Relaxed structures: BaSi on amorphous Al2O3

The learned potential PET-MAD made the oxide and the electrode by melting and quenching. DFT then relaxed the atoms toward forces of 0.1 eV/Å.

A periodic stack of oxide and electrode (Al58Ba16O87Si15), relaxed in r2SCAN:
176
Lattice="10.5 0 0 0 10.5 0 0 0 26.8611" pbc="T T T"
Al 2.596 6.162 0.168
O 5.976 3.521 0.442
Al 0.11 0.747 0.484
O 3.285 4.381 0.536
O 8.74 4.747 0.507
Al 5.58 1.825 0.643
O 6.027 6.004 0.577
O 3.812 1.512 0.688
Al 2.614 2.806 0.866
O 1.459 10.064 0.86
Al 3.314 10.273 0.902
O 0.886 6.229 1.056
Al 5.47 7.677 1.125
Al 0.855 8.15 1.084
Al 7.072 4.732 1.24
O 9.496 8.344 1.315
O 3.765 6.998 1.425
Al 9.916 5.491 1.637
O 4.729 9.54 1.745
O 9.966 1.392 2.027
O 6.02 1.379 2.307
O 2.135 2.69 2.578
O 6.43 7.777 2.632
O 8.701 6.311 2.658
O 1.674 8.177 2.746
O 0.012 4.331 2.811
Al 8.297 8.123 2.842
O 7.899 9.942 2.803
Al 6.086 10.085 2.851
Al 0.378 2.624 2.952
O 7.078 4.236 2.958
Al 3.051 6.998 3.053
Al 9.058 0.705 3.541
Al 6.302 2.696 3.475
O 2.461 5.418 3.504
Al 2.953 3.744 3.824
Al 7.917 5.53 4.14
O 4.594 2.98 4.203
Al 0.894 8.665 4.248
O 7.651 1.835 4.309
O 10.351 1.857 4.428
Al 0.62 5.206 4.356
Al 5.957 7.562 4.402
O 9.977 9.751 4.381
O 4.084 7.472 4.476
O 5.818 9.473 4.526
O 7.947 7.626 4.614
O 0.669 6.982 4.907
O 1.585 3.767 5.05
O 9.378 4.98 5.026
O 6.333 5.838 5.078
O 2.052 9.329 5.385
Al 0.815 2.297 5.9
Al 4.486 2.417 5.983
Al 3.305 8.186 5.952
Al 7.555 1.923 6.114
O 2.848 1.749 6.207
Al 5.81 9.929 6.25
Al 9.824 10.117 6.184
O 5.839 1.253 6.305
Al 8.123 7.644 6.398
O 8.494 0.591 6.648
O 0.661 0.633 6.688
Al 0.632 7.175 6.737
O 7.644 3.583 6.751
O 4.876 3.881 6.805
Al 9.282 4.653 6.821
O 9.76 8.415 6.808
O 4.17 9.492 6.796
Al 2.407 0.08 6.876
Al 6.35 4.978 6.901
O 6.879 8.731 6.963
O 10.365 3.175 7.117
O 7.968 6.046 7.138
O 2.364 7.256 7.103
O 0.089 5.728 7.447
Ba 2.478 4.631 7.973
Ba 10.346 1.55 9.139
Si 5.347 6.019 9.212
Ba 7.547 8.234 9.636
Ba 3.491 8.653 9.643
Ba 5.817 2.775 10.019
Si 3.762 5.352 10.987
Si 2.702 2.966 11.075
Si 7.969 0.608 11.297
Si 6.001 5.884 11.544
Si 5.988 0 12.408
Si 3.829 1.358 12.512
Ba 0.135 1.446 13.133
Ba 3.879 8.36 13.644
Ba 8.241 7.701 13.858
Ba 2.805 4.47 14.124
Ba 6.497 2.923 14.218
Si 2.872 0.966 14.739
Si 6.532 10.296 15.011
Si 5.675 6.189 15.621
Si 8.662 0.626 15.702
Si 0.374 6.231 15.675
Si 4.505 0.255 16.273
Si 5.612 8.543 16.414
Ba 0.824 9.391 16.805
Ba 9.454 3.572 17.14
Si 5.752 4.427 17.207
Ba 3.099 6.508 17.737
Ba 8.052 7.108 17.869
Ba 6.809 0.575 18.699
Ba 3.069 2.093 18.72
O 1.291 0.092 19.587
Al 5.535 4.583 19.58
O 3.486 8.53 19.608
O 0.045 2.641 19.652
O 6.473 7.422 19.949
Al 0.522 6.811 20.003
O 9.099 10.188 19.978
Al 10.337 0.953 20.192
O 5.338 2.916 20.232
O 1.517 5.252 20.289
O 4.353 5.804 20.372
Al 4.827 7.761 20.436
Al 2.122 9.275 20.445
O 9.254 7.2 20.707
Al 0.637 3.775 20.902
O 1.492 7.767 21.248
Al 9.186 8.956 21.22
Al 3.148 4.846 21.34
Al 7.508 6.992 21.306
O 2.263 3.18 21.428
O 6.787 0.845 21.619
O 5.028 9.046 21.698
Al 5.583 2.377 21.931
O 9.929 1.286 21.988
O 2.268 10.22 22.015
O 7.684 8.6 22.106
O 10.217 4.413 22.199
O 6.858 5.737 22.227
O 4.385 3.83 22.509
O 4.268 1.262 22.649
Al 8.198 1.551 22.562
O 10.183 9.305 22.614
Al 6.552 9.83 22.627
O 7.113 2.989 22.821
O 2.913 5.804 22.839
Al 3.91 9.892 22.822
Al 3.01 2.499 22.945
Al 1.983 7.273 22.869
Al 0.777 0.217 23.013
Al 6.977 4.64 23.54
O 1.49 1.695 23.727
Al 10.149 5.269 23.659
O 0.437 6.893 23.715
O 3.014 8.457 23.724
O 7.913 0.384 23.878
O 5.415 9.767 24.006
Al 3.934 4.9 24.056
Al 10.159 8.469 24.187
O 8.498 5.068 24.389
O 2.933 3.468 24.53
O 5.626 4.663 24.739
O 0.895 9.727 24.68
Al 1.35 2.877 25.045
O 0.278 4.287 25.081
O 8.96 8.079 25.305
Al 2.385 8.957 25.294
Al 7.998 0.981 25.527
O 8.722 2.492 25.625
O 3.69 5.937 25.591
Al 9.107 4.117 25.75
Al 5.538 9.77 25.731
O 3.779 9.713 26.119
O 6.32 0.822 26.24
Al 4.958 4.888 26.456
O 1.857 7.788 26.462
O 9.098 0.031 26.596
O 1.199 2.178 26.723
Al 8.461 8.823 26.743
O 6.565 8.672 26.773

A periodic stack of oxide and electrode (Al58Ba16O87Si15), relaxed in r2SCAN:
176
Lattice="10.5 0 0 0 10.5 0 0 0 27.1894" pbc="T T T"
O 4.99 2.107 0.023
O 4.388 5.046 0.127
O 0.157 7.099 0.078
O 6.298 10.111 0.057
O 7.208 3.783 0.276
Al 6.224 8.426 0.278
O 0.857 1.327 0.534
Al 5.523 3.741 0.525
Al 1.048 3.099 0.649
O 7.96 7.943 0.636
Al 6.108 0.987 1.016
Al 2.855 4.963 1.043
O 0.995 9.226 1.18
Al 8.323 3.145 1.41
O 4.927 8.061 1.351
O 10.076 3.658 1.498
O 7.808 1.422 1.68
O 2.574 3.313 1.665
Al 0.762 7.564 1.857
Al 1.216 0.268 1.981
O 1.998 6.181 1.984
O 5.22 3.765 2.311
Al 8.108 7.522 2.347
O 5.155 1.111 2.512
O 9.661 6.674 2.488
O 2.736 0.71 2.732
Al 3.771 2.441 2.723
Al 9.783 4.905 2.81
O 6.663 6.583 2.79
Al 8.511 0.336 2.926
O 8.108 4.225 2.871
O 10.304 0.389 3.04
Al 5.078 7.492 2.953
Al 6.432 4.809 3.145
O 7.992 9.092 3.226
Al 4.217 10.458 3.469
O 4.077 6.253 3.671
Al 2.281 6.249 3.796
O 1.315 7.787 3.766
O 0.596 4.907 4.047
O 4.829 8.889 4.051
O 3.277 3.045 4.374
O 8.373 1.03 4.54
Al 10.364 0.576 4.848
O 6.114 4.911 4.842
O 4.192 0.764 5.01
O 0.363 2.281 5.069
Al 1.71 3.637 5.081
Al 8.031 8.848 5.078
Al 0.683 8.508 5.294
O 2.558 5.364 5.351
O 9.659 9.443 5.363
O 1.437 10.162 5.441
Al 4.436 5.569 5.487
O 7.958 7.201 5.537
O 8.985 4.684 5.678
Al 4.288 2.428 5.844
Al 0.092 5.552 5.753
Al 7.403 5.595 5.862
Al 5.132 8.767 5.933
O 6.755 9.798 5.912
Al 7.374 1.075 6.022
Al 2.932 0.236 6.173
Al 9.704 3.087 6.217
O 5.068 7.044 6.221
O 6.051 2.214 6.334
O 0.355 7.138 6.328
O 0.692 4.099 6.65
O 4.466 4.12 6.695
O 3.872 9.482 6.914
O 3.006 1.814 6.973
O 8.706 1.873 6.984
O 7.018 5.092 7.474
Al 6.041 3.615 7.579
Ba 8.984 7.103 8.52
Ba 2.513 4.021 8.66
Ba 4.282 0.182 9.23
Ba 5.432 6.331 9.431
Ba 8.731 1.251 9.719
Si 6.009 3.027 9.945
Si 6.972 9.069 10.187
Si 3.992 2.679 11.109
Si 7.672 4.295 11.142
Si 3.886 4.819 12.185
Ba 8.467 7.605 12.503
Ba 4.326 8.075 12.574
Si 6.254 5.134 12.84
Ba 6.198 1.597 13.232
Ba 1.877 2.044 13.206
Si 2.095 5.374 13.729
Ba 9.279 4.201 14.34
Ba 0.952 8.631 14.692
Si 9.003 0.591 15.17
Si 7.369 9.25 15.42
Si 3.405 0.273 15.708
Ba 4.983 5.541 15.687
Si 1.919 4.031 15.801
Si 4.995 9.034 15.839
Si 8.602 7.279 15.955
Si 3.759 2.535 16.081
Si 9.136 9.456 17.08
Ba 6.311 1.081 17.54
Ba 0.728 1.602 17.599
Ba 0.721 6.353 17.991
Ba 7.002 7.685 18.865
O 4.477 7.474 19.958
O 5.901 10.091 20.001
O 9.335 2.782 20.072
O 2.51 4.949 20.104
O 1.736 7.586 20.06
Al 3.101 6.529 20.508
O 1.359 2.11 20.628
O 6.529 2.485 20.622
Al 4.619 9.065 20.661
O 3.053 9.994 20.662
Al 8.023 3.582 20.789
O 7.817 5.398 20.83
Al 9.393 6.441 20.84
Al 1.526 9.061 20.879
O 0.235 10.276 20.852
Al 6.745 0.716 21.038
Al 10.133 1.598 21.101
O 3.741 2.415 21.069
Al 2.291 3.587 21.091
O 8.65 8.062 21.118
O 8.45 0.578 21.279
Al 2.646 1.058 21.324
Al 5.191 3.183 21.603
O 5.229 4.901 21.607
Al 9.255 9.561 21.668
Al 6.772 5.313 22.288
O 2.967 6.602 22.345
O 4.957 8.618 22.344
O 10.172 6.193 22.523
O 5.98 0.567 22.609
O 7.726 3.716 22.633
O 1.275 8.622 22.601
O 10.271 2.258 22.821
O 2.243 3.634 22.927
Al 1.302 6.889 22.934
O 2.074 0.718 22.958
Al 4.447 7.066 23.264
O 5.133 3.04 23.444
O 6.327 6.584 23.419
O 9.607 9.839 23.406
Al 5.369 9.68 23.748
Al 8.902 2.911 23.759
Al 0.893 9.996 23.762
Al 1.413 2.175 23.859
Al 6.133 1.686 23.982
Al 3.642 3.87 24.067
Al 9.77 5.791 24.245
O 7.056 9.208 24.424
O 7.88 1.529 24.45
O 4.107 5.557 24.518
O 0.97 6.291 24.602
O 4.209 8.418 24.601
O 9.505 4.182 24.742
Al 7.097 7.452 24.731
Al 8.511 10.307 24.728
O 5.022 0.614 24.848
O 0.614 0.991 24.966
O 2.924 2.586 25.125
O 8.771 7.056 25.148
O 1.317 9.066 25.249
Al 2.964 8.83 25.811
Al 3.881 1.317 25.999
Al 4.457 6.324 26.086
O 6.006 7.202 26.13
O 9.446 9.753 26.186
Al 1.355 6.274 26.293
Al 0.814 10.468 26.436
O 2.913 7.15 26.502
O 2.915 10.45 26.538
Al 9.301 8.025 26.631
O 1.595 4.64 26.968

A periodic stack of oxide and electrode (Al58Ba16O87Si15), relaxed in r2SCAN:
176
Lattice="10.5 0 0 0 10.5 0 0 0 27.6561" pbc="T T T"
Al 3.662 1.209 0.117
O 4.509 2.775 0.063
O 7.843 9.659 0.175
Al 9.349 5.242 0.29
O 5.617 7.543 0.363
O 8.766 3.528 0.507
Al 2.123 5.799 0.495
O 4.902 10.38 0.579
Al 6.09 3.22 0.652
O 8.177 6.334 0.815
Al 4.175 8.641 0.773
Al 9.617 9.61 0.798
Al 6.581 0.041 1.028
O 7.024 1.75 0.976
O 0.439 5.258 1.01
O 9.796 0.831 1.059
O 1.102 9.463 1.097
O 2.939 7.2 1.31
Al 6.612 6.44 1.434
Al 1.163 1.038 1.485
O 5.742 4.807 1.564
Al 8.753 2.137 1.698
O 3.005 1.409 1.972
O 2.605 4.692 2.059
O 9.509 8.725 2.341
O 0.396 2.603 2.379
Al 0.912 4.312 2.456
Al 4.258 4.808 2.59
O 4.094 8.97 2.61
O 6.809 9.808 2.69
Al 0.695 9.089 2.846
Al 3.146 7.531 2.991
O 6.947 7.123 3.112
O 0.917 0.259 3.258
O 8.11 2.063 3.321
Al 8.013 8.576 3.251
Al 3.669 2.002 3.5
O 4.34 6.343 3.482
Al 5.274 9.752 3.668
O 4.558 3.584 3.817
O 1.652 7.955 3.848
O 5.115 0.999 3.988
Al 0.659 1.818 4.005
O 0.271 4.735 3.973
Al 5.707 6.968 4.415
Al 6.862 1.628 4.454
O 2.225 2.551 4.489
O 8.827 8.884 4.794
O 5.458 8.59 4.963
O 10.109 1.423 5.347
Al 5.175 3.987 5.516
O 5.93 5.639 5.536
Al 9.042 0.017 5.622
O 7.385 0.445 5.632
Al 10.226 5.024 5.565
O 2.385 5.801 5.638
Al 1.571 7.331 5.598
O 6.546 2.898 5.671
Al 2.329 4.037 5.681
O 10.385 6.776 5.925
O 8.589 4.686 6.049
Al 9.212 8.009 6.329
O 3.811 3.617 6.515
O 0.726 3.778 6.471
Al 7.278 5.735 6.715
O 1.825 8.559 6.8
Al 0.067 2.181 6.935
Al 7.781 3.293 6.922
O 7.773 7.346 7.021
O 9.749 9.583 7.003
O 1.237 1.066 7.528
Ba 6.113 9.47 7.631
O 8.97 2.281 7.668
O 6.845 4.469 7.846
Al 0.967 9.807 7.791
Ba 3.31 2.217 8.796
Ba 2.815 6.981 8.887
Ba 9.107 1.443 10.244
Ba 6.725 5.416 10.217
Si 1.277 9.624 10.249
Si 3.735 9.965 10.245
Si 5.232 8.2 10.7
Si 7.21 9.484 10.913
Ba 9.836 7.375 11.535
Si 5.686 2.785 11.638
Si 4.297 6.489 12.113
Si 4.254 0.9 12.158
Ba 2.322 3.992 12.508
Si 6.669 0.797 12.609
Si 5.605 4.766 13.182
Ba 2.398 8.873 13.189
Ba 6.519 8.379 14.014
Si 0.647 5.991 14.351
Si 10.057 8.005 14.79
Ba 9.466 0.914 15.142
Ba 4.479 2.263 15.078
Ba 8.224 5.063 15.287
Si 0.886 3.859 15.48
Si 8.925 8.71 16.714
Si 10.15 3.243 17.437
Ba 1.06 6.54 17.556
Si 8.031 6.909 17.921
Ba 6.886 9.822 18.99
Ba 6.919 4.096 19.11
Ba 0.813 0.475 19.154
Al 0.118 4.138 19.805
O 1.647 5.027 19.965
Al 9.226 7.023 20.005
O 0.211 8.036 20.156
O 0.08 2.585 20.648
O 8.923 0.252 20.68
O 2.764 1.027 20.738
O 4.44 3.783 20.726
O 9.409 5.341 20.742
O 6.675 5.572 21.336
O 8.213 7.95 21.266
Al 9.177 1.879 21.36
Al 3.371 2.539 21.38
O 7.978 3.127 21.412
Al 2.415 5.281 21.491
Al 1.102 8.116 21.642
O 2.753 8.698 21.744
Al 3.827 10.446 21.759
Al 8.871 9.482 21.884
Al 5.214 4.761 21.975
Al 8.346 4.703 22.087
O 3.917 6.057 22.143
Al 7.032 7.05 22.228
O 1.242 6.454 22.3
O 2.376 3.703 22.401
O 4.128 1.668 22.71
O 10.457 9.102 22.708
Al 3.885 7.796 22.88
O 5.724 7.915 22.94
O 9.405 1.454 23.1
O 7.625 9.863 23.065
O 5.918 3.841 23.261
O 8.004 6.033 23.355
O 9.953 4.351 23.47
O 4.132 9.752 23.512
Al 0.552 5.773 23.74
Al 5.937 9.647 23.695
Al 5.248 2.357 23.862
Al 10.064 2.713 24.15
Al 8.119 0.773 24.219
Al 2.49 3.503 24.16
O 6.345 1.021 24.334
Al 10.422 8.979 24.485
O 1.939 5.131 24.608
O 10.172 7.141 24.567
O 3.164 7.696 24.552
O 1.233 2.285 24.707
O 4.03 3.225 24.962
Al 8.64 6.276 24.962
O 8.984 9.901 25.115
O 8.75 2.288 25.314
Al 3.754 9.393 25.317
O 5.55 8.972 25.449
O 1.223 9.74 25.461
Al 2.937 6.266 25.649
O 4.856 5.975 25.723
Al 1.81 0.94 25.785
O 7.579 7.39 25.819
O 3.536 0.64 25.88
O 9.05 5.017 26.138
Al 5.81 7.372 26.177
Al 8.16 3.479 26.432
Al 4.603 4.182 26.365
Al 8.376 8.851 26.388
O 6.462 3.849 26.66
O 1.591 6.869 26.752
O 3.108 4.934 26.989
O 3.186 8.855 26.985
O 9.99 8.55 27.069
Al 1.377 8.595 27.081
O 1.782 1.353 27.489
